Relaxed crystal structures

CsKSi2 (I41/acd), relaxed in r2SCAN+rVV10:
{"group": "I4_1/acd", "origin": 2, "cell": {"a": 10.896, "c": 18.022}, "sites": [["K", "16e", 0.3617, 0, 0.25], ["Cs", "16f", 0.3818, 0.6318, 0.125], ["Si", "32g", 0.0583, 0.1553, 0.9222]]}

CsKSi2 (I41/acd), relaxed in r2SCAN+rVV10:
{"group": "I4_1/acd", "origin": 2, "cell": {"a": 11.192, "c": 17.167}, "sites": [["Cs", "16e", 0.3531, 0, 0.25], ["K", "16f", 0.3749, 0.6249, 0.125], ["Si", "32g", 0.0587, 0.1591, 0.9244]]}

Cs2SiAs2 (P42/mcm), relaxed in r2SCAN+rVV10:
{"group": "P4_2/mcm", "cell": {"a": 7.374, "c": 6.433}, "sites": [["Cs", "4j", 0.3063, 0.3063, 0.5], ["Si", "2b", 0, 0, 0.25], ["As", "4i", 0.1696, 0.1696, 0]]}

Cs2SiAs2 (P42/mcm), relaxed in HSEsol:
{"group": "P4_2/mcm", "cell": {"a": 7.4, "c": 6.396}, "sites": [["Cs", "4j", 0.3012, 0.3012, 0.5], ["Si", "2b", 0, 0, 0.25], ["As", "4i", 0.168, 0.168, 0]]}

CsKSiAs2 (C2/m), relaxed in r2SCAN+rVV10:
{"group": "I2/m", "cell": {"a": 13.685, "b": 6.356, "c": 7.378, "beta": 90.65}, "sites": [["Cs", "4i", 0.3539, 0, 0.8561], ["K", "4i", 0.8565, 0, 0.6791], ["Si", "4g", 0, 0.2508, 0], ["As", "4i", 0.0865, 0, 0.8239], ["As", "4i", 0.106, 0.5, 0.142]]}

CsNaSiAs2 (C2/m), relaxed in r2SCAN+rVV10:
{"group": "I2/m", "cell": {"a": 12.294, "b": 6.342, "c": 7.502, "beta": 85.15}, "sites": [["Cs", "4i", 0.3333, 0, 0.8858], ["Na", "4i", 0.8558, 0, 0.6227], ["Si", "4g", 0, 0.2496, 0], ["As", "4i", 0.0581, 0, 0.777], ["As", "4i", 0.118, 0.5, 0.1199]]}

CsNaSiAs2 (Cmme), relaxed in r2SCAN+rVV10:
{"group": "Cmme", "cell": {"a": 6.229, "b": 14.295, "c": 6.556}, "sites": [["Cs", "4g", 0, 0.25, 0.2477], ["Na", "4a", 0.25, 0, 0], ["Si", "4b", 0.25, 0, 0.5], ["As", "8m", 0, 0.0931, 0.6857]]}

CsK3Si2As4 (C2/m), relaxed in r2SCAN+rVV10:
{"group": "C2/m", "cell": {"a": 15.157, "b": 6.345, "c": 14.297, "beta": 117.24}, "sites": [["Cs", "4i", 0.3573, 0, 0.506], ["K", "4i", 0.6458, 0, 0.9945], ["K", "4i", 0.8494, 0, 0.3341], ["K", "4i", 0.1377, 0, 0.1498], ["Si", "8j", -0.0072, 0.2505, 0.2395], ["As", "4i", 0.0851, 0, 0.3731], ["As", "4i", 0.8975, 0, 0.1086], ["As", "4i", 0.0957, 0.5, 0.2106], ["As", "4i", 0.8883, 0.5, 0.2633]]}

CsK3Si2As4 (Cm), relaxed in r2SCAN+rVV10:
{"group": "Cm", "cell": {"a": 15.308, "b": 6.343, "c": 7.164, "beta": 118}, "sites": [["Cs", "2a", 0.352, 0, 0.505], ["K", "2a", 0.6445, 0, 0.4866], ["K", "2a", 0.8568, 0, 0.1902], ["K", "2a", 0.1428, 0, 0.8193], ["Si", "4b", 0.001, 0.2502, 0.0081], ["As", "2a", 0.0905, 0, 0.2765], ["As", "2a", 0.9062, 0, 0.7402], ["As", "2a", 0.1067, 0.5, 0.962], ["As", "2a", 0.9002, 0.5, 0.062]]}

CsK3Si2As4 (Pmma), relaxed in r2SCAN+rVV10:
{"group": "Pmma", "cell": {"a": 6.349, "b": 14.005, "c": 7.518}, "sites": [["Cs", "2e", 0.25, 0, 0.2981], ["K", "2f", 0.25, 0.5, 0.6592], ["K", "4g", 0, 0.2553, 0], ["Si", "4h", 0, 0.2517, 0.5], ["As", "4k", 0.25, 0.162, 0.6685], ["As", "4k", 0.25, 0.3426, 0.3348]]}
